Relaxed structures from a DFT study of C on N's site in AlN (P63mc)

They can include metastable forms and reference structures, such as a clean host or a free molecule. Learned potentials proposed many of the starting structures, and made any amorphous part.

A periodic cell (Al80CN79, charge +4, net moment 1 μB), relaxed in HSE06:
160
Lattice="-12.4285 0 0 6.2142 -5.3817 9.9579 -1.5536 13.4542 0" pbc="T T T"
Al -9.272 1.8 0.011
Al -10.852 4.494 0
Al -4.668 4.513 -0.001
Al -1.553 4.496 0.005
Al -9.318 7.176 0.043
Al -10.869 9.867 0.007
Al -7.757 9.873 0.001
Al -1.532 9.862 0.035
Al -12.285 12.556 0.04
Al -9.288 12.561 0.004
Al -6.266 12.586 0.005
Al -12.238 1.909 0.082
Al -3.277 1.903 0.087
Al -2.584 12.836 0.266
N -10.857 -0.882 1.922
N -7.74 -0.892 1.9
N -4.618 -0.892 1.873
N -9.306 1.783 1.901
N -6.187 1.784 1.893
N -3.089 1.792 1.911
N 0.014 1.785 1.923
N -10.88 4.455 1.902
N -7.749 4.461 1.889
N -4.652 4.485 1.897
N -1.559 4.48 1.893
N -6.188 7.193 1.884
N -3.117 7.198 1.883
N -0.029 7.18 1.899
N -10.874 9.884 1.93
N -7.75 9.882 1.923
N -4.646 9.911 1.857
N -1.556 9.883 1.915
N -1.502 -0.863 1.987
N -9.329 7.183 2.13
Al -10.976 6.223 2.448
Al -7.667 6.226 2.444
Al -10.841 0.899 2.536
Al -7.746 0.9 2.5
Al -4.657 0.892 2.523
Al -9.3 3.573 2.481
Al -6.195 3.574 2.501
Al -3.109 3.611 2.52
Al -0.024 3.593 2.504
Al -4.647 6.281 2.489
Al -1.592 6.278 2.47
Al -6.182 8.978 2.474
Al -3.106 8.98 2.488
Al -0.017 8.974 2.471
Al -9.314 9.058 2.453
Al -10.85 11.692 2.501
Al -7.739 11.688 2.49
Al -4.637 11.674 2.51
Al -1.548 0.935 2.577
Al -1.502 11.644 2.57
Al -9.331 7.121 4.283
N -9.315 -1.769 4.387
N -6.193 -1.775 4.383
N -3.099 -1.788 4.398
N 0.011 -1.786 4.435
N -7.754 0.897 4.395
N -4.652 0.898 4.406
N -1.562 0.905 4.436
N 1.554 0.909 4.415
N -9.302 3.578 4.372
N -6.214 3.583 4.402
N -3.119 3.58 4.404
N -0.033 3.565 4.38
N 1.497 6.243 4.408
N -7.739 6.257 4.366
N -4.675 6.273 4.39
N -1.597 6.263 4.359
N -6.188 8.965 4.369
N -3.116 8.973 4.382
N -0.031 8.98 4.355
N -9.324 8.953 4.6
Al 1.545 4.398 4.908
Al -0.084 7.195 4.898
Al -7.669 9.914 4.939
Al 1.453 9.921 4.928
Al -7.754 -0.885 4.984
Al -4.642 -0.881 5.006
Al -1.552 -0.891 5.014
Al 1.559 -0.877 5.007
Al -9.304 1.788 4.987
Al -6.208 1.794 4.999
Al -3.114 1.801 5.024
Al -0.007 1.786 5.014
Al -7.763 4.472 4.984
Al -4.667 4.482 4.994
Al -1.575 4.479 4.983
Al -6.209 7.175 4.976
Al -3.132 7.176 4.968
Al -4.646 9.873 4.988
Al -1.581 9.87 4.987
N 3.07 -3.588 6.839
N 1.526 4.372 6.789
N -0.106 7.199 6.78
Al -9.342 8.949 6.768
N -6.204 -3.603 6.859
N -3.118 -3.589 6.885
N -0.013 -3.586 6.881
N -7.763 -0.911 6.882
N -4.664 -0.899 6.905
N -1.559 -0.899 6.909
N 1.563 -0.902 6.894
N -6.213 1.793 6.903
N -3.115 1.793 6.92
N -0.015 1.765 6.907
N 3.117 1.787 6.883
N -7.785 4.512 6.892
N -4.668 4.483 6.901
N -1.567 4.48 6.89
N -6.254 7.179 6.882
N -3.142 7.183 6.868
Al 1.318 6.13 7.115
Al 3.106 3.572 7.449
Al -1.613 6.276 7.449
N 2.895 7.161 7.443
Al -0.028 8.967 7.43
Al -6.219 -1.795 7.463
Al -3.108 -1.798 7.48
Al 0.002 -1.791 7.468
Al 3.112 -1.794 7.456
Al -7.766 0.89 7.47
Al -4.662 0.899 7.498
Al -1.569 0.887 7.501
Al 1.56 0.893 7.468
Al -0.034 3.544 7.46
Al -6.217 3.583 7.481
Al -3.119 3.581 7.497
Al -4.665 6.275 7.464
Al -6.207 8.965 7.468
Al -3.116 8.97 7.462
Al -7.705 6.242 7.56
C 2.458 7.077 8.772
N 1.431 6.265 9.049
N 1.578 -4.492 9.34
N -4.634 -4.492 9.375
N -1.535 -4.491 9.363
N -6.211 -1.787 9.365
N -3.102 -1.799 9.381
N 0.017 -1.795 9.368
N 3.12 -1.8 9.358
N -4.65 0.907 9.426
N -1.562 0.904 9.426
N 1.563 0.909 9.364
N 4.658 0.896 9.37
N -6.209 3.591 9.388
N -3.098 3.577 9.429
N 0.006 3.602 9.363
N 3.117 3.628 9.35
N -7.613 6.28 9.437
N -4.597 6.269 9.367
N -1.535 6.278 9.356
Al 0.015 1.798 9.948
Al 3.11 1.807 9.946
Al 1.559 4.441 9.941
Al -0.011 -3.576 9.955
Al -1.54 -0.909 9.953
Al -6.228 1.798 9.954

A periodic cell (Al80CN79, charge +5), relaxed in HSE06:
160
Lattice="-12.4285 0 0 6.2142 -5.3817 9.9579 -1.5536 13.4542 0" pbc="T T T"
Al -6.21 1.791 0.013
Al -3.114 1.798 0.021
Al -6.182 7.179 0.005
Al -3.139 7.181 0.005
Al -7.748 9.91 0.021
Al -4.661 9.881 0.028
Al -1.571 9.907 0.011
Al -12.426 12.569 0.001
Al -9.318 12.564 0.008
Al -6.207 12.572 0.034
Al -3.118 12.563 0.023
Al -10.874 6.528 1.512
N -9.256 7.229 1.8
N -0.064 7.228 1.8
N -10.873 -0.897 1.897
N -7.762 -0.913 1.91
N -4.654 -0.885 1.933
N -1.566 -0.908 1.917
N -9.322 1.776 1.892
N -6.213 1.796 1.923
N -3.107 1.802 1.927
N 0.001 1.776 1.898
N -7.759 4.492 1.892
N -4.66 4.495 1.895
N -1.56 4.494 1.894
N -6.211 7.178 1.899
N -3.109 7.179 1.898
N -10.876 9.859 1.881
N -7.757 9.886 1.917
N -4.662 9.874 1.922
N -1.56 9.88 1.9
N -10.873 4.667 2.201
Al -10.873 0.872 2.496
Al -7.741 0.855 2.486
Al -4.659 0.897 2.523
Al -1.583 0.858 2.493
Al -6.176 3.588 2.488
Al -3.144 3.593 2.491
Al -7.753 6.293 2.456
Al -4.66 6.284 2.474
Al -1.568 6.295 2.458
Al -9.311 9.006 2.457
Al -6.21 8.972 2.485
Al -3.108 8.977 2.483
Al -0.012 9.005 2.458
Al -10.878 11.656 2.48
Al -7.753 11.673 2.507
Al -4.67 11.658 2.521
Al -1.554 11.667 2.483
Al -9.066 3.431 2.566
Al -0.255 3.433 2.57
C -10.872 5.091 3.322
N -9.323 -1.808 4.38
N -6.196 -1.775 4.432
N -3.124 -1.797 4.444
N 0 -1.782 4.38
N -7.755 0.882 4.389
N -1.57 0.885 4.394
N 1.555 0.889 4.393
N -9.287 3.525 4.413
N -0.035 3.525 4.415
N -6.223 3.591 4.392
N -3.097 3.594 4.394
N -7.777 6.263 4.361
N -4.66 6.264 4.371
N -1.545 6.265 4.361
N -9.324 8.979 4.362
N -6.221 8.954 4.389
N -3.097 8.96 4.387
N 0.001 8.98 4.363
N -4.659 0.899 4.457
Al -7.779 -0.911 4.967
Al -4.654 -0.887 5.022
Al -1.551 -0.909 4.971
Al 1.557 -0.916 4.98
Al -9.299 1.698 5.008
Al -0.021 1.696 5.01
Al -6.223 1.801 4.983
Al -3.098 1.805 4.987
Al -7.746 4.487 5.014
Al -4.66 4.484 4.973
Al -1.575 4.49 5.018
Al -6.17 7.17 4.97
Al -3.151 7.174 4.97
Al -4.66 9.846 4.973
Al -7.738 9.897 4.964
Al -1.582 9.912 4.974
Al 1.551 9.875 4.989
Al -8.996 7.369 5.104
Al -0.332 7.375 5.108
Al 1.553 4.088 5.16
N -6.229 -3.616 6.86
N -3.101 -3.616 6.869
N 0.011 -3.598 6.869
N 3.106 -3.591 6.879
N -7.796 -0.895 6.86
N -1.524 -0.898 6.864
N 1.555 -0.895 6.876
N -6.235 1.818 6.909
N -3.085 1.819 6.913
N 0.015 1.806 6.882
N 3.094 1.806 6.88
N -7.785 4.502 6.883
N -4.66 4.5 6.863
N -1.534 4.502 6.886
N 1.553 4.488 6.908
N -9.334 7.171 6.874
N -6.227 7.169 6.863
N -3.09 7.167 6.863
N 0.01 7.176 6.876
N -4.661 -0.875 7.1
Al -6.311 -1.843 7.419
Al -3.01 -1.85 7.419
Al -7.798 0.886 7.447
Al -1.522 0.884 7.449
Al -4.661 1.002 7.404
Al -6.217 3.638 7.446
Al 0.021 -1.802 7.471
Al 3.087 -1.795 7.473
Al 1.554 0.887 7.482
Al -3.102 3.639 7.45
Al -0.027 3.58 7.523
Al 3.134 3.581 7.52
Al -7.754 6.275 7.507
Al -4.658 6.291 7.467
Al -1.565 6.275 7.512
Al 1.549 6.283 7.498
Al -6.214 8.96 7.465
Al -3.092 8.955 7.472
Al 0.008 8.999 7.51
Al 3.085 8.985 7.507
Al -4.66 -0.925 9.247
N -6.249 -1.805 9.344
N -3.073 -1.804 9.345
N -1.502 0.883 9.337
N 4.61 0.884 9.335
N -6.23 3.653 9.331
N -3.089 3.654 9.337
N -4.663 -4.472 9.363
N -1.547 -4.482 9.372
N 1.558 -4.482 9.387
N 4.654 -4.482 9.387
N 0.006 -1.803 9.37
N 3.103 -1.8 9.371
N 1.554 0.893 9.37
N 0 3.595 9.395
N 3.105 3.596 9.391
N -7.778 6.306 9.379
N -4.659 6.302 9.36
N -1.539 6.304 9.385
N 1.55 6.285 9.372
N -4.661 0.947 9.532
Al -6.383 1.897 9.826
Al -2.938 1.897 9.825
Al -6.214 -3.599 9.948
Al -3.103 -3.601 9.937
Al -1.53 -0.902 9.937
Al 4.638 -0.899 9.939
Al -4.661 4.519 9.938
Al 1.553 -0.9 9.951

A periodic cell (Al80CN79, charge +3), relaxed in HSE06:
160
Lattice="-12.4285 0 0 6.2142 -5.3817 9.9579 -1.5536 13.4542 0" pbc="T T T"
Al -12.424 1.79 0.002
Al -9.326 1.791 0
Al -6.212 1.788 0.005
Al -3.108 1.792 0.008
Al -4.66 4.475 0
Al -4.66 9.87 0.005
Al -6.206 12.567 0.015
Al -3.115 12.562 0.01
N -9.236 7.275 1.788
N -0.081 7.274 1.791
N -10.877 -0.883 1.889
N -7.766 -0.89 1.899
N -4.651 -0.881 1.913
N -1.56 -0.886 1.906
N -9.34 1.825 1.905
N -6.213 1.796 1.91
N -3.103 1.8 1.911
N 0.017 1.825 1.907
N -7.804 4.485 1.904
N -4.659 4.483 1.899
N -1.514 4.487 1.905
N -6.21 7.174 1.892
N -3.109 7.175 1.893
N -10.876 9.881 1.873
N -7.749 9.906 1.896
N -4.659 9.877 1.904
N -1.57 9.9 1.883
Al -10.872 6.55 1.98
Al -7.763 6.291 2.442
Al -1.556 6.292 2.444
Al -9.301 9.034 2.441
Al -0.022 9.033 2.444
Al -10.875 0.894 2.503
Al -7.765 0.896 2.487
Al -4.657 0.903 2.509
Al -1.558 0.897 2.493
Al -6.209 3.588 2.486
Al -3.109 3.591 2.488
Al -4.66 6.278 2.47
Al -6.21 8.974 2.468
Al -3.107 8.976 2.468
Al -10.878 11.675 2.473
Al -7.755 11.687 2.496
Al -4.665 11.666 2.504
Al -1.558 11.679 2.479
Al -9.246 3.541 2.61
Al -0.074 3.542 2.612
N -10.873 4.814 2.581
C -10.867 5.587 3.729
N -7.79 6.245 4.349
N -9.329 8.968 4.348
N -9.322 -1.81 4.373
N -6.198 -1.794 4.418
N -3.123 -1.807 4.424
N 0.001 -1.801 4.378
N -7.752 0.863 4.386
N -4.659 0.888 4.432
N -1.57 0.863 4.391
N 1.554 0.869 4.402
N -6.215 3.584 4.385
N -3.104 3.585 4.387
N -1.532 6.247 4.351
N -4.66 6.265 4.37
N -6.221 8.948 4.372
N -3.098 8.954 4.373
N 0.005 8.971 4.352
N -9.263 3.472 4.467
N -0.058 3.473 4.468
Al -7.773 -0.918 4.963
Al -4.657 -0.897 5.015
Al -1.553 -0.921 4.967
Al 1.555 -0.924 4.981
Al -9.297 1.696 5.019
Al -0.023 1.696 5.021
Al -6.223 1.791 4.972
Al -3.097 1.793 4.975
Al -7.758 4.454 5.004
Al -4.66 4.476 4.963
Al -1.562 4.456 5.007
Al -6.196 7.162 4.959
Al -3.127 7.167 4.96
Al -9.147 7.273 4.996
Al -0.187 7.282 5.006
Al -4.662 9.838 4.959
Al -7.748 9.867 4.956
Al -1.573 9.881 4.97
Al 1.553 9.871 4.971
Al 1.554 4.178 5.093
N -9.348 7.154 6.824
N 0.024 7.158 6.828
N -6.226 -3.623 6.852
N -3.104 -3.622 6.858
N 0.008 -3.607 6.867
N 3.109 -3.599 6.865
N -7.787 -0.91 6.86
N -1.533 -0.913 6.863
N 1.555 -0.916 6.88
N -6.233 1.808 6.884
N -3.087 1.808 6.887
N 0.006 1.768 6.903
N 3.102 1.768 6.901
N -7.78 4.49 6.881
N -4.66 4.491 6.857
N -1.54 4.491 6.884
N 1.553 4.451 6.913
N -6.226 7.165 6.855
N -3.093 7.164 6.856
N -4.661 -0.889 7.044
Al -3.033 -1.851 7.416
Al -6.29 -1.848 7.415
Al -4.661 0.991 7.42
Al -6.217 3.619 7.444
Al -3.103 3.621 7.447
Al 0.013 -1.811 7.473
Al 3.096 -1.806 7.473
Al -7.78 0.875 7.46
Al -1.54 0.873 7.461
Al 1.554 0.87 7.488
Al -0.017 3.56 7.497
Al 3.124 3.56 7.495
Al 1.551 6.249 7.474
Al -7.766 6.27 7.47
Al -4.66 6.282 7.453
Al -1.555 6.271 7.476
Al -6.216 8.954 7.459
Al -3.098 8.951 7.466
Al 0.009 8.973 7.475
Al 3.091 8.961 7.473
N -6.234 -1.806 9.339
N -3.089 -1.804 9.341
Al -4.661 -0.89 9.303
N -1.535 0.88 9.35
N 4.644 0.881 9.35
N -6.222 3.636 9.329
N -3.097 3.638 9.333
N -4.663 -4.472 9.358
N -1.557 -4.477 9.368
N 1.558 -4.486 9.363
N 4.663 -4.484 9.366
N -0.003 -1.801 9.374
N 3.113 -1.8 9.374
N 1.554 0.885 9.378
N -4.661 0.951 9.423
N -0.003 3.587 9.383
N 3.109 3.586 9.379
N -7.78 6.302 9.355
N -4.661 6.302 9.35
N -1.54 6.303 9.36
N 1.553 6.283 9.358
Al -6.295 1.859 9.859
Al -3.024 1.86 9.857
Al -4.661 4.513 9.926
Al 4.649 4.512 9.945
Al -6.217 7.187 9.947
Al -1.551 -0.903 9.956
Al 4.66 -0.901 9.957
Al 0.014 1.789 9.952
Al 3.095 1.79 9.952
Al -1.54 4.516 9.953
Al -3.105 7.185 9.954

A periodic cell (Al80CN79, charge +2, net moment 1 μB), relaxed in HSE06:
160
Lattice="-12.4285 0 0 6.2142 -5.3817 9.9579 -1.5536 13.4542 0" pbc="T T T"
Al -12.425 1.803 0.013
Al -9.329 1.808 0.017
Al -6.21 1.789 0.002
Al -3.107 1.789 0
Al -7.767 4.482 0.006
Al -4.66 4.476 0.003
Al -1.554 4.482 0.006
Al -6.207 12.565 0.01
Al -3.112 12.566 0.008
N -9.245 7.269 1.798
N -0.075 7.269 1.799
N -10.877 -0.865 1.893
N -7.77 -0.875 1.901
N -4.654 -0.88 1.912
N -1.553 -0.872 1.907
N -6.212 1.799 1.909
N -3.104 1.801 1.907
N -9.347 1.874 1.924
N 0.024 1.872 1.921
N -7.797 4.493 1.907
N -4.659 4.486 1.902
N -1.522 4.493 1.907
N -6.208 7.18 1.891
N -3.111 7.18 1.891
N -10.877 9.887 1.875
N -7.753 9.909 1.894
N -4.658 9.884 1.901
N -1.567 9.904 1.883
Al -10.874 6.546 2.105
Al -9.303 9.031 2.449
Al -10.876 0.921 2.51
Al -7.776 0.919 2.489
Al -4.657 0.904 2.507
Al -1.546 0.92 2.495
Al -6.214 3.593 2.488
Al -3.105 3.594 2.489
Al -7.758 6.293 2.454
Al -4.66 6.282 2.478
Al -1.562 6.292 2.455
Al -6.21 8.979 2.468
Al -3.107 8.979 2.469
Al -0.022 9.03 2.453
Al -10.881 11.681 2.474
Al -7.76 11.69 2.497
Al -4.661 11.673 2.5
Al -1.554 11.684 2.483
Al -9.285 3.624 2.645
Al -0.036 3.623 2.645
N -10.874 4.841 2.722
C 1.555 5.826 3.967
N -9.334 8.932 4.349
N -9.323 -1.82 4.374
N -6.204 -1.808 4.417
N -3.12 -1.806 4.42
N 0.006 -1.816 4.381
N -7.757 0.863 4.388
N -4.66 0.882 4.43
N -1.564 0.863 4.392
N 1.554 0.869 4.408
N -6.211 3.58 4.388
N -3.109 3.579 4.388
N -7.763 6.243 4.354
N -1.559 6.243 4.355
N -4.66 6.271 4.378
N 0.009 8.933 4.354
N -6.218 8.95 4.37
N -3.1 8.956 4.371
N -9.26 3.484 4.503
N -0.061 3.483 4.502
Al -9.262 7.156 4.919
Al -0.064 7.159 4.923
Al -7.776 -0.923 4.961
Al -4.661 -0.907 5.01
Al -1.546 -0.924 4.965
Al 1.556 -0.928 4.981
Al -9.3 1.709 5.024
Al -0.02 1.709 5.026
Al -6.225 1.79 4.97
Al -3.096 1.789 4.973
Al -7.751 4.459 5.012
Al -4.66 4.48 4.964
Al -1.57 4.459 5.013
Al -6.206 7.164 4.963
Al -3.114 7.168 4.964
Al -7.766 9.836 4.954
Al -4.661 9.837 4.957
Al -1.555 9.849 4.969
Al 1.553 9.846 4.962
Al 1.553 4.238 5.089
N -9.352 7.139 6.804
N 0.03 7.142 6.805
N -6.226 -3.628 6.851
N -3.104 -3.621 6.858
N 0.007 -3.611 6.869
N 3.11 -3.606 6.86
N -7.788 -0.913 6.858
N -1.532 -0.915 6.862
N 1.556 -0.921 6.881
N -6.234 1.806 6.879
N -3.087 1.805 6.882
N 0.005 1.759 6.912
N 3.104 1.759 6.91
N 1.553 4.437 6.933
N -7.773 4.488 6.891
N -4.66 4.49 6.861
N -1.547 4.488 6.893
N -6.223 7.168 6.863
N -3.096 7.166 6.863
N -4.663 -0.896 7.033
Al -6.292 -1.855 7.409
Al -3.032 -1.851 7.412
Al -4.661 0.987 7.412
Al -6.216 3.615 7.45
Al 0.01 8.948 7.45
Al 0.015 -1.817 7.471
Al 3.097 -1.815 7.47
Al -7.778 0.872 7.464
Al -1.542 0.871 7.465
Al 1.555 0.866 7.49
Al -3.104 3.616 7.452
Al -0.016 3.558 7.493
Al 3.123 3.558 7.491
Al 1.552 6.242 7.468
Al -7.775 6.277 7.458
Al -4.66 6.283 7.455
Al -1.545 6.277 7.46
Al 3.092 8.939 7.453
Al -6.216 8.955 7.464
Al -3.1 8.951 7.469
N -6.236 -1.802 9.332
N -3.089 -1.797 9.336
Al -4.663 -0.888 9.292
N -6.219 3.628 9.335
N -3.102 3.63 9.339
N -4.662 -4.463 9.367
N -1.563 -4.47 9.375
N 1.557 -4.49 9.353
N 4.668 -4.482 9.361
N -0.004 -1.799 9.374
N 3.113 -1.8 9.373
N -4.661 0.947 9.388
N -1.542 0.882 9.354
N 1.554 0.884 9.38
N 4.65 0.881 9.353
N -0.005 3.586 9.384
N 3.112 3.585 9.38
N -7.778 6.304 9.353
N -4.662 6.303 9.356
N -1.543 6.304 9.357
N 1.555 6.285 9.361
Al -6.278 1.848 9.874
Al -3.044 1.848 9.873
Al -4.662 4.512 9.931
Al -1.544 4.514 9.949
Al 4.652 4.512 9.942
Al -6.218 7.194 9.948
Al 0.01 1.79 9.953
Al 3.098 1.79 9.953
Al 1.555 4.488 9.956
Al -3.105 7.189 9.954

A periodic cell (Al80CN79, net moment 1 μB), relaxed in HSE06:
160
Lattice="-12.4285 0 0 6.2142 -5.3817 9.9579 -1.5536 13.4542 0" pbc="T T T"
Al -12.446 1.799 0.005
Al -9.387 1.833 0.045
Al -3.095 1.799 0
Al -10.89 4.502 0.005
Al -7.771 4.484 0
Al -1.555 4.489 0
Al -12.435 7.174 -0.001
Al -9.323 7.17 0
Al -3.104 7.184 0
Al -7.762 9.846 0.001
Al -4.661 9.867 -0.001
Al -12.429 12.56 -0.001
Al -3.111 12.559 -0.001
N -10.876 -0.894 1.901
N -7.77 -0.909 1.893
N -4.662 -0.898 1.897
N -1.557 -0.896 1.901
N -9.351 1.812 1.94
N -6.211 1.799 1.886
N -3.109 1.795 1.9
N -0.011 1.797 1.906
N -10.883 4.492 1.906
N -7.771 4.486 1.901
N -4.659 4.488 1.899
N -1.556 4.486 1.901
N -9.322 7.173 1.901
N -6.213 7.174 1.901
N -3.106 7.178 1.903
N -0.002 7.176 1.9
N -10.875 9.86 1.9
N -7.765 9.86 1.902
N -4.659 9.865 1.902
N -1.553 9.867 1.902
Al -10.89 0.898 2.502
Al -7.778 0.9 2.457
Al -4.662 0.895 2.483
Al -1.559 0.897 2.493
Al -9.329 3.602 2.503
Al -6.217 3.593 2.485
Al -3.108 3.588 2.489
Al -0.004 3.59 2.493
Al -10.878 6.283 2.493
Al -7.767 6.279 2.489
Al -4.661 6.279 2.489
Al -1.553 6.278 2.488
Al -9.32 8.967 2.49
Al -6.211 8.967 2.491
Al -3.106 8.971 2.49
Al 0 8.968 2.487
Al -10.88 11.657 2.486
Al -7.766 11.657 2.485
Al -4.662 11.66 2.488
Al -1.555 11.663 2.485
N -9.321 -1.794 4.385
N -6.213 -1.795 4.385
N -3.106 -1.797 4.392
N 0.001 -1.791 4.387
N -7.768 0.896 4.371
N -4.662 0.895 4.384
N -1.556 0.896 4.393
N 1.548 0.896 4.398
N -9.322 3.597 4.399
N -6.216 3.587 4.385
N -3.107 3.586 4.388
N 0 3.587 4.393
N -7.765 6.281 4.391
N -4.661 6.276 4.389
N -1.549 6.275 4.388
N 1.554 6.281 4.393
N -9.316 8.969 4.39
N -6.208 8.97 4.394
N -3.101 8.967 4.397
N 0.006 8.968 4.387
Al -7.766 -0.894 4.97
Al -4.661 -0.898 4.977
Al -1.554 -0.898 4.98
Al 1.556 -0.896 4.977
Al -9.32 1.795 4.968
Al -6.218 1.791 4.97
Al -3.11 1.792 4.978
Al -0.003 1.793 4.983
Al -7.766 4.487 4.981
Al -4.662 4.48 4.975
Al -1.554 4.48 4.978
Al 1.552 4.487 4.984
Al -9.319 7.176 4.98
Al -6.213 7.176 4.982
Al -3.104 7.165 4.967
Al 0.002 7.175 4.979
Al -7.764 9.867 4.979
Al -4.656 9.865 4.981
Al -1.541 9.871 4.964
Al 1.56 9.867 4.975
N -6.205 -3.587 6.878
N -3.087 -3.597 6.899
N 0.026 -3.58 6.865
N 3.119 -3.586 6.873
N -7.764 -0.896 6.872
N -4.657 -0.902 6.877
N -1.552 -0.9 6.881
N 1.562 -0.894 6.874
N -6.215 1.79 6.872
N -3.108 1.789 6.878
N 0 1.791 6.882
N 3.111 1.796 6.873
N -7.765 4.486 6.88
N -4.661 4.476 6.874
N -1.552 4.475 6.877
N 1.553 4.485 6.883
N -9.319 7.176 6.881
N -6.211 7.176 6.882
N -3.1 7.155 6.869
N 0.002 7.174 6.88
Al -3.062 8.949 7.407
Al -6.212 -1.793 7.468
Al -3.104 -1.793 7.483
Al 0.008 -1.783 7.464
Al 3.113 -1.792 7.464
Al -7.768 0.897 7.464
Al -4.663 0.895 7.466
Al -1.554 0.895 7.47
Al 1.559 0.9 7.464
Al -6.216 3.582 7.465
Al -3.107 3.582 7.467
Al 0.002 3.583 7.47
Al 3.109 3.588 7.466
Al -7.766 6.279 7.472
Al -4.665 6.267 7.465
Al -1.545 6.264 7.469
Al 1.556 6.278 7.471
Al -6.21 8.967 7.483
Al 0.019 8.969 7.465
Al 3.115 8.971 7.467
N -4.695 -4.478 9.377
C -1.578 -4.477 9.441
N 1.582 -4.479 9.361
N 4.659 -4.484 9.367
N -6.221 -1.789 9.37
N -3.131 -1.764 9.377
N 3.111 -1.789 9.366
N 0.022 -1.748 9.358
N -4.669 0.906 9.366
N -1.554 0.898 9.37
N 1.563 0.91 9.366
N 4.657 0.898 9.367
N -6.225 3.578 9.366
N -3.108 3.58 9.368
N 0.005 3.58 9.369
N 3.108 3.593 9.368
N -4.689 6.235 9.36
N -1.544 6.245 9.365
N -7.772 6.28 9.372
N 1.551 6.28 9.37
Al 0.055 -3.532 9.93
Al -3.128 7.097 9.938
Al 1.569 -0.876 9.956
Al 0.003 1.79 9.957
Al -4.671 4.46 9.957
Al 4.659 4.487 9.957
Al -0.008 7.179 9.953

A periodic cell (Al80CN79, charge -1), relaxed in HSE06:
160
Lattice="-12.4285 0 0 6.2142 -5.3817 9.9579 -1.5536 13.4542 0" pbc="T T T"
Al -12.436 1.797 0.003
Al -9.326 1.797 0.012
Al -6.209 1.796 0.012
Al -3.1 1.797 0.003
Al -10.883 4.493 0.001
Al -4.652 4.492 -0.001
Al -9.322 7.167 -0.001
Al -10.878 9.854 0
Al -7.765 9.853 0.002
Al -9.321 12.549 0.011
N -10.873 -0.897 1.902
N -7.768 -0.935 1.935
N -4.662 -0.898 1.902
N -1.554 -0.896 1.897
N -9.351 1.812 1.936
N -6.184 1.811 1.936
N -3.099 1.796 1.906
N -0.007 1.797 1.907
N -10.883 4.492 1.906
N -7.767 4.483 1.906
N -4.652 4.491 1.902
N -1.554 4.486 1.899
N -9.322 7.171 1.902
N -6.212 7.17 1.897
N -3.105 7.177 1.894
N -0.002 7.174 1.896
N -10.878 9.854 1.902
N -7.765 9.854 1.904
N -4.661 9.865 1.895
N -1.552 9.867 1.894
Al -7.768 0.896 2.423
Al -10.88 0.899 2.496
Al -4.655 0.898 2.496
Al -1.554 0.896 2.493
Al -9.327 3.593 2.496
Al -6.208 3.592 2.495
Al -3.106 3.588 2.491
Al -0.002 3.589 2.492
Al -10.879 6.281 2.492
Al -7.767 6.275 2.489
Al -4.658 6.28 2.487
Al -1.553 6.278 2.486
Al -9.321 8.966 2.491
Al -6.213 8.964 2.486
Al -3.106 8.972 2.482
Al -0.002 8.966 2.487
Al -10.877 11.651 2.494
Al -7.766 11.651 2.495
Al -4.662 11.662 2.482
Al -1.552 11.663 2.482
N -9.329 -1.8 4.396
N -6.207 -1.8 4.396
N -3.105 -1.793 4.38
N -0.002 -1.792 4.38
N -7.768 0.896 4.366
N -4.654 0.893 4.398
N -1.554 0.895 4.395
N 1.546 0.893 4.399
N -9.323 3.598 4.399
N -6.213 3.596 4.398
N -3.106 3.588 4.392
N -0.001 3.588 4.394
N -7.767 6.282 4.391
N -4.662 6.279 4.382
N -1.551 6.277 4.382
N 1.551 6.282 4.394
N -9.322 8.968 4.391
N -6.215 8.965 4.382
N -3.107 8.969 4.375
N 0 8.965 4.382
Al -7.768 -0.894 4.96
Al -4.656 -0.901 4.982
Al -1.554 -0.902 4.981
Al 1.549 -0.901 4.982
Al -9.317 1.791 4.96
Al -6.218 1.79 4.96
Al -3.106 1.792 4.983
Al -0.002 1.792 4.983
Al -7.767 4.489 4.982
Al -4.659 4.488 4.983
Al -1.554 4.487 4.982
Al 1.551 4.487 4.983
Al -9.321 7.176 4.982
Al -6.21 7.177 4.982
Al -3.107 7.176 4.973
Al -0.005 7.177 4.984
Al -7.765 9.863 4.982
Al -4.661 9.866 4.971
Al -1.554 9.867 4.972
Al 1.55 9.863 4.982
N -3.119 -3.582 6.849
N 0.013 -3.581 6.849
N -3.106 7.16 6.85
N -6.215 -3.59 6.879
N 3.109 -3.591 6.879
N -7.768 -0.897 6.869
N -4.66 -0.898 6.88
N -1.553 -0.902 6.881
N 1.554 -0.897 6.879
N -6.215 1.793 6.869
N -3.105 1.791 6.883
N -0.001 1.792 6.883
N 3.108 1.795 6.87
N -7.767 4.488 6.882
N -4.659 4.482 6.88
N -1.553 4.482 6.88
N 1.551 4.486 6.883
N -9.321 7.174 6.882
N -6.211 7.176 6.882
N -0.003 7.176 6.882
Al -6.215 -1.795 7.464
Al -3.108 -1.806 7.478
Al 0.001 -1.806 7.478
Al 3.108 -1.795 7.464
Al -7.768 0.896 7.458
Al -4.663 0.895 7.464
Al -1.554 0.889 7.473
Al 1.556 0.895 7.463
Al -6.213 3.586 7.463
Al -3.106 3.587 7.471
Al -0.002 3.586 7.471
Al 3.108 3.588 7.463
Al -7.763 6.283 7.473
Al -4.65 6.283 7.478
Al -1.563 6.283 7.478
Al 1.549 6.282 7.473
Al -6.204 8.975 7.477
Al -3.107 8.969 7.494
Al -0.01 8.975 7.478
Al 3.107 8.971 7.471
N -4.694 -4.477 9.373
C -1.554 -4.486 9.403
N 1.586 -4.478 9.373
N 4.66 -4.482 9.37
N -6.221 -1.788 9.368
N -3.131 -1.767 9.374
N 0.023 -1.767 9.373
N 3.114 -1.79 9.367
N -4.668 0.904 9.366
N -1.553 0.892 9.372
N 1.562 0.904 9.365
N 4.659 0.898 9.362
N -6.22 3.58 9.364
N -3.107 3.576 9.371
N 0.005 3.576 9.369
N 3.108 3.592 9.364
N -4.673 6.243 9.373
N -1.542 6.242 9.373
N -7.767 6.282 9.371
N 1.553 6.28 9.371
Al -1.553 -0.915 9.956
Al 4.66 -0.894 9.955
Al -6.219 1.793 9.953
Al 0.002 1.785 9.954
Al 3.11 1.799 9.952
Al 1.552 4.486 9.953
Al 4.663 4.489 9.951
Al -6.2 7.184 9.954
Al -0.014 7.183 9.954
Al 3.107 7.179 9.955
